Relaxed structures: Fm-3m Li3Sb(110) on I-42d CuGaS2(101)

3 cells of Li3Sb(110) on 3 of CuGaS2(101), with [001] along [11-1]; the film is strained by +4.8% and −1.4% in the plane and +1.1% along its normal. The learned potential PET-MAD placed the film on the substrate, for up to three pairs of terminations. DFT then relaxed up to 6 Å on each side of the interface, with the rest of the substrate held and the rest of the film rigid, and the same atoms of each slab alone.

The interface (30 Cu, 30 Ga, 90 Li, 60 S and 30 Sb atoms), relaxed in r2SCAN+rVV10:
240
Lattice="-2.6528 5.8653 0 -13.2638 -5.8653 0 0 0 60.48" pbc="T T F"
S -12.258 1.563 7.534
S -6.952 1.563 7.534
S -1.647 1.563 7.534
Cu -13.337 -5.598 8.088
Cu -10.684 0.267 8.088
Cu -5.378 0.267 8.088
Cu -13.569 -3.011 8.741
Cu -8.263 -3.011 8.741
Cu -5.611 2.854 8.741
S -14.495 -0.915 9.04
S -9.19 -0.915 9.04
S -3.884 -0.915 9.04
Ga -13.179 0.956 9.491
Ga -7.873 0.956 9.491
Ga -2.568 0.956 9.491
S -11.903 -3.18 10.197
S -9.251 2.685 10.197
S -3.945 2.685 10.197
Ga -10.619 -1.379 10.786
Ga -5.313 -1.379 10.786
Ga -2.66 4.486 10.786
S -11.946 0.38 11.371
S -6.64 0.38 11.371
S -1.335 0.38 11.371
Cu -13.263 -3.727 11.948
Cu -10.61 2.138 11.948
Cu -5.305 2.138 11.948
S -14.588 -1.967 12.547
S -9.282 -1.967 12.547
S -6.629 3.899 12.547
Cu -13.264 -0.2 13.139
Cu -7.958 -0.2 13.139
Cu -2.653 -0.2 13.139
S -11.937 -4.301 13.728
S -9.285 1.565 13.728
S -3.979 1.565 13.728
Ga -10.611 -2.533 14.322
Ga -7.958 3.332 14.322
Ga -2.653 3.332 14.322
S -11.94 -0.767 14.913
S -6.634 -0.767 14.913
S -3.982 5.098 14.913
Ga -13.264 -4.866 15.505
Ga -10.611 0.999 15.505
Ga -5.306 0.999 15.505
S -9.285 -3.099 16.099
S -6.632 2.767 16.099
S -1.326 2.767 16.099
Cu -13.264 -1.333 16.688
Cu -7.958 -1.333 16.688
Cu -5.306 4.532 16.688
S -14.588 0.433 17.279
S -9.282 0.433 17.279
S -3.977 0.433 17.279
Cu -10.611 -3.666 17.871
Cu -7.958 2.199 17.871
Cu -2.653 2.199 17.871
S -11.937 -1.901 18.46
S -6.632 -1.901 18.46
S -3.979 3.964 18.46
Ga -10.611 -0.134 19.054
Ga -5.306 -0.134 19.054
Ga -2.653 5.732 19.054
S -11.94 1.633 19.645
S -6.634 1.633 19.645
S -1.329 1.633 19.645
Ga -13.264 -2.466 20.237
Ga -7.958 -2.466 20.237
Ga -5.306 3.399 20.237
S -14.59 -0.699 20.83
S -9.285 -0.699 20.83
S -3.979 -0.699 20.83
Cu -13.264 1.066 21.42
Cu -7.958 1.066 21.42
Cu -2.653 1.066 21.42
S -11.935 -3.033 22.011
S -9.282 2.832 22.011
S -3.977 2.832 22.011
Cu -10.611 -1.267 22.603
Cu -5.306 -1.267 22.603
Cu -2.653 4.599 22.603
S -11.937 0.499 23.192
S -6.632 0.499 23.192
S -1.326 0.499 23.192
Ga -13.264 -3.599 23.786
Ga -10.611 2.266 23.786
Ga -5.306 2.266 23.786
S -14.593 -1.833 24.377
S -9.287 -1.833 24.377
S -6.634 4.032 24.377
Ga -7.962 -0.053 24.941
Ga -13.257 -0.073 24.966
Ga -2.649 -0.065 24.976
S -11.95 -4.198 25.556
S -9.283 1.709 25.564
S -4.019 1.666 25.591
Cu -10.665 -2.42 26.092
Cu -2.689 3.428 26.135
Cu -7.956 3.474 26.161
S -11.913 -0.636 26.736
S -6.619 -0.587 26.704
S -3.972 5.213 26.741
Cu -10.646 1.173 27.332
Cu -13.172 -4.822 27.4
Cu -5.262 1.132 27.476
S -1.355 2.753 27.837
S -9.339 -2.929 27.866
S -6.635 2.931 27.952
Ga -8.109 -1.074 28.335
Ga -13.305 -1.401 28.404
Ga -2.669 -1.145 28.509
S -14.476 0.416 29.108
S -9.225 0.781 29.099
S -3.897 0.594 29.274
Ga -10.362 -3.772 29.756
Ga -8.001 2.712 29.783
Ga -2.127 2.22 30.022
S -6.896 -1.508 30.145
Li -11.048 -0.144 30.09
S -12.027 -2.178 30.186
S -3.905 3.984 30.192
Li -5.922 0.588 30.569
Li -3.234 -0.557 31.643
Li -12.234 -4.194 31.747
Li -8.979 0.548 31.949
Li -13.385 -1.274 31.964
Sb -11.957 1.31 32.086
Li -4.422 2.611 32.114
Li -7.668 -2.345 32.192
Sb -7.177 2.748 32.215
Sb -3.018 5.141 32.291
Li -1.617 1.841 32.495
Li -5.458 -1.297 34.217
Li -11.157 -0.489 34.221
Li -9.888 -3.121 34.29
Sb -12.838 -2.889 34.347
Li -13.882 0.361 34.305
Sb -3.814 1.036 34.343
Li -5.157 4.153 34.319
Sb -8.329 -0.843 34.42
Li -6.599 1.363 34.378
Li -9.355 2.018 34.423
Li -2.371 3.494 34.448
Li -1.085 0.626 34.623
Li -12.193 -4.354 36.684
Li -7.772 -2.399 36.684
Li -10.641 -1.914 36.684
Li -13.511 -1.43 36.685
Li -3.351 -0.444 36.684
Li -6.219 0.041 36.684
Li -9.09 0.525 36.685
Sb -11.968 1.018 36.684
Li -1.798 1.996 36.684
Li -4.669 2.48 36.685
Sb -7.547 2.973 36.684
Sb -3.125 4.928 36.684
Li -9.974 -3.385 39.018
Sb -12.852 -2.892 39.018
Li -5.553 -1.43 39.018
Sb -8.431 -0.937 39.018
Li -11.309 -0.444 39.017
Li -14.178 0.041 39.018
Li -1.132 0.525 39.018
Sb -4.01 1.018 39.018
Li -6.888 1.511 39.017
Li -9.757 1.996 39.018
Li -2.466 3.466 39.017
Li -5.335 3.951 39.018
Li -12.193 -4.354 41.351
Li -7.772 -2.399 41.351
Li -10.641 -1.914 41.351
Li -13.511 -1.43 41.352
Li -3.351 -0.444 41.351
Li -6.219 0.041 41.351
Li -9.09 0.525 41.352
Sb -11.968 1.018 41.352
Li -1.798 1.996 41.351
Li -4.669 2.48 41.352
Sb -7.547 2.973 41.352
Sb -3.125 4.928 41.352
Li -9.974 -3.385 43.685
Sb -12.852 -2.892 43.685
Li -5.553 -1.43 43.685
Sb -8.431 -0.937 43.685
Li -11.309 -0.444 43.685
Li -14.178 0.041 43.685
Li -1.132 0.525 43.685
Sb -4.01 1.018 43.685
Li -6.888 1.511 43.685
Li -9.757 1.996 43.685
Li -2.466 3.466 43.685
Li -5.335 3.951 43.685
Li -12.193 -4.354 46.018
Li -7.772 -2.399 46.018
Li -10.641 -1.914 46.018
Li -13.511 -1.43 46.019
Li -3.351 -0.444 46.018
Li -6.219 0.041 46.018
Li -9.09 0.525 46.019
Sb -11.968 1.018 46.019
Li -1.798 1.996 46.018
Li -4.669 2.48 46.019
Sb -7.547 2.973 46.019
Sb -3.125 4.928 46.019
Li -9.974 -3.385 48.352
Sb -12.852 -2.892 48.352
Li -5.553 -1.43 48.352
Sb -8.431 -0.937 48.352
Li -11.309 -0.444 48.352
Li -14.178 0.041 48.352
Li -1.132 0.525 48.352
Sb -4.01 1.018 48.352
Li -6.888 1.511 48.352
Li -9.757 1.996 48.352
Li -2.466 3.466 48.352
Li -5.335 3.951 48.352
Li -12.229 -4.298 50.648
Li -7.807 -2.343 50.648
Li -13.485 -1.487 50.647
Li -3.386 -0.387 50.648
Li -9.064 0.468 50.647
Li -4.642 2.423 50.647
Li -10.652 -1.917 50.65
Li -6.231 0.038 50.65
Li -1.809 1.993 50.65
Sb -11.97 1.019 50.775
Sb -7.549 2.974 50.775
Sb -3.128 4.93 50.775
Li -14.172 0.046 52.717
Li -9.75 2.001 52.717
Li -5.329 3.956 52.717
Li -10.065 -3.175 53.022
Sb -12.849 -2.886 52.985
Li -5.644 -1.219 53.022
Sb -8.427 -0.931 52.985
Li -11.206 -0.648 53.023
Li -1.223 0.736 53.022
Sb -4.006 1.025 52.985
Li -6.785 1.308 53.023
Li -2.364 3.263 53.023

The strained slab of Fm-3m Li3Sb(110) alone (90 Li and 30 Sb atoms), relaxed in r2SCAN+rVV10:
120
Lattice="-2.6528 5.8653 0 -13.2638 -5.8653 0 0 0 34.56" pbc="T T F"
Li -12.071 -4.551 6.756
Li -7.645 -2.592 6.754
Li -13.576 -1.214 6.756
Li -3.22 -0.638 6.766
Li -9.158 0.74 6.755
Sb -11.938 1.033 6.831
Li -4.743 2.694 6.751
Sb -7.518 2.987 6.827
Sb -3.091 4.933 6.829
Li -10.613 -1.917 7.064
Li -6.19 0.04 7.067
Li -1.786 2.019 7.065
Sb -12.761 -2.854 9.02
Sb -8.341 -0.899 9.02
Sb -3.92 1.059 9.021
Li -11.199 -0.328 9.147
Li -13.937 0.142 9.107
Li -0.962 0.523 9.145
Li -6.786 1.628 9.147
Li -9.533 2.097 9.105
Li -5.089 4.038 9.112
Li -9.805 -3.384 9.152
Li -5.378 -1.433 9.151
Li -2.352 3.587 9.153
Li -12.197 -4.36 11.451
Li -7.776 -2.405 11.451
Li -10.645 -1.92 11.452
Li -13.515 -1.436 11.452
Li -3.355 -0.45 11.451
Li -6.224 0.035 11.452
Li -9.094 0.519 11.452
Sb -11.972 1.012 11.452
Li -1.802 1.99 11.452
Li -4.673 2.474 11.452
Sb -7.551 2.967 11.452
Sb -3.13 4.922 11.452
Li -9.978 -3.391 13.785
Sb -12.856 -2.898 13.785
Li -5.557 -1.436 13.785
Sb -8.435 -0.943 13.785
Li -11.313 -0.45 13.785
Li -14.182 0.035 13.785
Li -1.136 0.519 13.785
Sb -4.014 1.012 13.785
Li -6.892 1.505 13.785
Li -9.761 1.991 13.785
Li -2.47 3.461 13.785
Li -5.339 3.946 13.785
Li -12.197 -4.36 16.119
Li -7.776 -2.405 16.119
Li -10.645 -1.92 16.119
Li -13.515 -1.436 16.119
Li -3.355 -0.45 16.119
Li -6.224 0.035 16.119
Li -9.094 0.519 16.119
Sb -11.972 1.012 16.119
Li -1.802 1.99 16.119
Li -4.673 2.474 16.119
Sb -7.551 2.967 16.119
Sb -3.13 4.922 16.119
Li -9.978 -3.391 18.452
Sb -12.856 -2.898 18.452
Li -5.557 -1.436 18.452
Sb -8.435 -0.943 18.452
Li -11.313 -0.45 18.452
Li -14.182 0.035 18.452
Li -1.136 0.519 18.452
Sb -4.014 1.012 18.452
Li -6.892 1.505 18.452
Li -9.761 1.991 18.452
Li -2.47 3.461 18.452
Li -5.339 3.946 18.452
Li -12.197 -4.36 20.785
Li -7.776 -2.405 20.785
Li -10.645 -1.92 20.786
Li -13.515 -1.436 20.786
Li -3.355 -0.45 20.785
Li -6.224 0.035 20.786
Li -9.094 0.519 20.786
Sb -11.972 1.012 20.786
Li -1.802 1.99 20.786
Li -4.673 2.474 20.786
Sb -7.551 2.967 20.786
Sb -3.13 4.922 20.786
Li -9.978 -3.391 23.12
Sb -12.856 -2.898 23.119
Li -5.557 -1.436 23.12
Sb -8.435 -0.943 23.119
Li -11.313 -0.45 23.119
Li -14.182 0.035 23.119
Li -1.136 0.519 23.12
Sb -4.014 1.012 23.119
Li -6.892 1.505 23.119
Li -9.761 1.991 23.119
Li -2.47 3.461 23.119
Li -5.339 3.946 23.119
Li -12.233 -4.303 25.415
Li -7.811 -2.348 25.415
Li -10.656 -1.923 25.418
Li -13.489 -1.493 25.414
Li -3.39 -0.393 25.415
Li -6.235 0.032 25.418
Li -9.068 0.462 25.414
Li -1.813 1.987 25.418
Li -4.646 2.417 25.414
Sb -11.975 1.014 25.542
Sb -7.553 2.969 25.542
Sb -3.132 4.924 25.542
Li -14.176 0.04 27.484
Li -9.754 1.995 27.484
Li -5.333 3.95 27.484
Li -10.069 -3.18 27.789
Sb -12.853 -2.891 27.752
Li -5.648 -1.225 27.789
Sb -8.432 -0.936 27.752
Li -11.21 -0.653 27.79
Li -1.227 0.73 27.789
Sb -4.01 1.019 27.752
Li -6.789 1.302 27.79
Li -2.368 3.257 27.79

The interface (30 Cu, 30 Ga, 90 Li, 60 S and 30 Sb atoms), relaxed in r2SCAN+rVV10:
240
Lattice="-2.6528 5.8653 0 -13.2638 -5.8653 0 0 0 60.48" pbc="T T F"
S -14.59 -0.834 7.417
S -9.284 -0.834 7.417
S -3.979 -0.834 7.417
S -11.998 -3.13 8.404
S -9.345 2.735 8.404
S -4.04 2.735 8.404
Ga -13.644 0.771 8.542
Ga -8.339 0.771 8.542
Ga -3.034 0.771 8.542
Ga -10.619 -1.472 9.096
Ga -5.313 -1.472 9.096
Ga -2.661 4.394 9.096
S -11.863 0.371 9.825
S -6.557 0.371 9.825
S -1.252 0.371 9.825
Cu -13.165 -3.69 10.285
Cu -10.512 2.175 10.285
Cu -5.207 2.175 10.285
S -14.603 -1.992 10.927
S -9.297 -1.992 10.927
S -6.644 3.873 10.927
Cu -13.297 -0.219 11.508
Cu -7.991 -0.219 11.508
Cu -2.686 -0.22 11.508
S -11.937 -4.296 12.12
S -9.284 1.569 12.12
S -3.979 1.569 12.12
Ga -10.611 -2.533 12.709
Ga -7.958 3.332 12.709
Ga -2.653 3.332 12.709
S -11.94 -0.767 13.3
S -6.634 -0.767 13.3
S -3.982 5.098 13.3
Ga -13.264 -4.866 13.892
Ga -10.611 0.999 13.892
Ga -5.306 0.999 13.892
S -9.285 -3.099 14.485
S -6.632 2.767 14.485
S -1.326 2.767 14.485
Cu -13.264 -1.333 15.075
Cu -7.958 -1.333 15.075
Cu -5.306 4.532 15.075
S -14.588 0.433 15.666
S -9.282 0.433 15.666
S -3.977 0.433 15.666
Cu -10.611 -3.666 16.258
Cu -7.958 2.199 16.258
Cu -2.653 2.199 16.258
S -11.937 -1.901 16.847
S -6.632 -1.901 16.847
S -3.979 3.964 16.847
Ga -10.611 -0.134 17.441
Ga -5.306 -0.134 17.441
Ga -2.653 5.732 17.441
S -11.94 1.633 18.032
S -6.634 1.633 18.032
S -1.329 1.633 18.032
Ga -13.264 -2.466 18.624
Ga -7.958 -2.466 18.624
Ga -5.306 3.399 18.624
S -14.59 -0.699 19.217
S -9.285 -0.699 19.217
S -3.979 -0.699 19.217
Cu -13.264 1.066 19.807
Cu -7.958 1.066 19.807
Cu -2.653 1.066 19.807
S -11.935 -3.033 20.398
S -9.282 2.832 20.398
S -3.977 2.832 20.398
Cu -10.611 -1.267 20.99
Cu -5.306 -1.267 20.99
Cu -2.653 4.599 20.99
S -11.937 0.499 21.579
S -6.632 0.499 21.579
S -1.326 0.499 21.579
Ga -13.264 -3.599 22.173
Ga -10.611 2.266 22.173
Ga -5.306 2.266 22.173
S -14.593 -1.833 22.764
S -9.287 -1.833 22.764
S -6.634 4.032 22.764
Ga -13.264 -0.067 23.356
Ga -7.958 -0.067 23.356
Ga -2.653 -0.067 23.356
S -11.937 -4.165 23.949
S -9.285 1.701 23.949
S -3.979 1.701 23.949
Cu -10.611 -2.4 24.538
Cu -7.958 3.466 24.538
Cu -2.653 3.466 24.538
S -11.965 -0.632 25.143
S -6.624 -0.645 25.14
S -3.932 5.252 25.087
Cu -13.292 -4.681 25.707
Cu -10.633 1.122 25.73
Cu -5.263 1.095 25.749
S -9.349 -2.99 26.302
S -14.583 -2.904 26.32
S -6.555 2.909 26.265
Ga -7.951 -1.3 26.895
Ga -13.371 -1.061 26.903
Ga -5.18 4.631 26.891
S -9.226 0.525 27.424
S -3.785 0.59 27.424
S -12.097 -5.229 27.569
Ga -7.804 2.216 28.041
Ga -10.784 -3.416 28.06
Ga -2.541 2.378 28.17
S -6.535 -1.902 28.632
S -12.067 -1.58 28.737
Cu -5.432 0.003 28.682
S -3.871 4.176 28.715
Cu -10.946 0.403 28.78
Cu -13.085 -5.749 29.661
S -9.551 -3.924 29.823
S -6.63 1.478 29.772
S -1.378 1.911 30.055
Cu -5.261 3.194 30.136
Cu -7.578 -2.972 30.233
Cu -13.912 -1.743 30.157
Li -11.838 -0.197 31.299
Li -2.818 3.329 31.745
Li -1.479 0.269 31.91
Li -5.77 -1.755 31.952
Li -10.185 -3.666 32.11
Sb -14.567 -0.173 32.053
Li -7.153 1.547 32.081
Li -13.23 -3.19 32.233
Li -8.795 -1.01 32.339
Li -4.28 0.829 32.418
Sb -9.901 1.727 32.413
Sb -5.622 3.919 32.474
Li -3.328 4.718 34.21
Sb -10.854 -2.046 34.342
Li -11.879 0.76 34.346
Sb -6.381 -0.129 34.389
Sb -2 1.871 34.379
Li -7.712 2.95 34.399
Li -12.351 -4.54 34.487
Li -7.962 -2.558 34.532
Li -13.75 -1.566 34.456
Li -3.479 -0.526 34.637
Li -9.139 0.412 34.619
Li -4.892 2.358 34.573
Li -10.208 -3.546 36.807
Li -13.077 -3.061 36.807
Li -5.787 -1.591 36.807
Li -8.656 -1.106 36.807
Li -11.526 -0.622 36.807
Sb -14.404 -0.129 36.807
Li -1.366 0.364 36.807
Li -4.234 0.849 36.807
Li -7.105 1.333 36.807
Sb -9.983 1.826 36.807
Li -2.684 3.288 36.807
Sb -5.562 3.781 36.807
Li -12.411 -4.532 39.141
Li -7.989 -2.577 39.141
Sb -10.867 -2.084 39.141
Li -13.745 -1.591 39.14
Li -3.568 -0.622 39.141
Sb -6.446 -0.129 39.141
Li -9.324 0.364 39.14
Li -12.193 0.849 39.141
Sb -2.025 1.826 39.141
Li -4.903 2.32 39.14
Li -7.771 2.805 39.141
Li -3.35 4.76 39.141
Li -10.208 -3.546 41.474
Li -13.077 -3.061 41.474
Li -5.787 -1.591 41.474
Li -8.656 -1.106 41.474
Li -11.526 -0.622 41.474
Sb -14.404 -0.129 41.474
Li -1.366 0.364 41.474
Li -4.234 0.849 41.474
Li -7.105 1.333 41.474
Sb -9.983 1.826 41.474
Li -2.684 3.288 41.474
Sb -5.562 3.781 41.474
Li -12.411 -4.532 43.808
Li -7.989 -2.577 43.808
Sb -10.867 -2.084 43.808
Li -13.745 -1.591 43.807
Li -3.568 -0.622 43.808
Sb -6.446 -0.129 43.808
Li -9.324 0.364 43.807
Li -12.193 0.849 43.808
Sb -2.025 1.826 43.808
Li -4.903 2.32 43.807
Li -7.771 2.805 43.808
Li -3.35 4.76 43.808
Li -10.208 -3.546 46.141
Li -13.077 -3.061 46.141
Li -5.787 -1.591 46.141
Li -8.656 -1.106 46.141
Li -11.526 -0.622 46.141
Sb -14.404 -0.129 46.141
Li -1.366 0.364 46.141
Li -4.234 0.849 46.141
Li -7.105 1.333 46.141
Sb -9.983 1.826 46.141
Li -2.684 3.288 46.141
Sb -5.562 3.781 46.141
Li -12.411 -4.532 48.475
Li -7.989 -2.577 48.475
Sb -10.867 -2.084 48.475
Li -13.745 -1.591 48.474
Li -3.568 -0.622 48.475
Sb -6.446 -0.129 48.475
Li -9.324 0.364 48.474
Li -12.193 0.849 48.475
Sb -2.025 1.826 48.475
Li -4.903 2.32 48.474
Li -7.771 2.805 48.475
Li -3.35 4.76 48.475
Li -10.243 -3.489 50.77
Li -13.088 -3.064 50.773
Li -5.822 -1.534 50.77
Li -8.667 -1.109 50.773
Li -11.5 -0.679 50.77
Li -1.401 0.421 50.77
Li -4.245 0.846 50.773
Li -7.079 1.276 50.77
Li -2.657 3.231 50.77
Sb -14.407 -0.128 50.897
Sb -9.986 1.828 50.897
Sb -5.564 3.783 50.897
Li -12.187 0.854 52.84
Li -7.765 2.809 52.84
Li -3.344 4.764 52.84
Li -12.502 -4.321 53.144
Li -8.08 -2.366 53.144
Sb -10.864 -2.077 53.107
Li -13.642 -1.794 53.145
Li -3.659 -0.411 53.144
Sb -6.442 -0.122 53.107
Li -9.221 0.161 53.145
Sb -2.021 1.833 53.107
Li -4.8 2.116 53.145
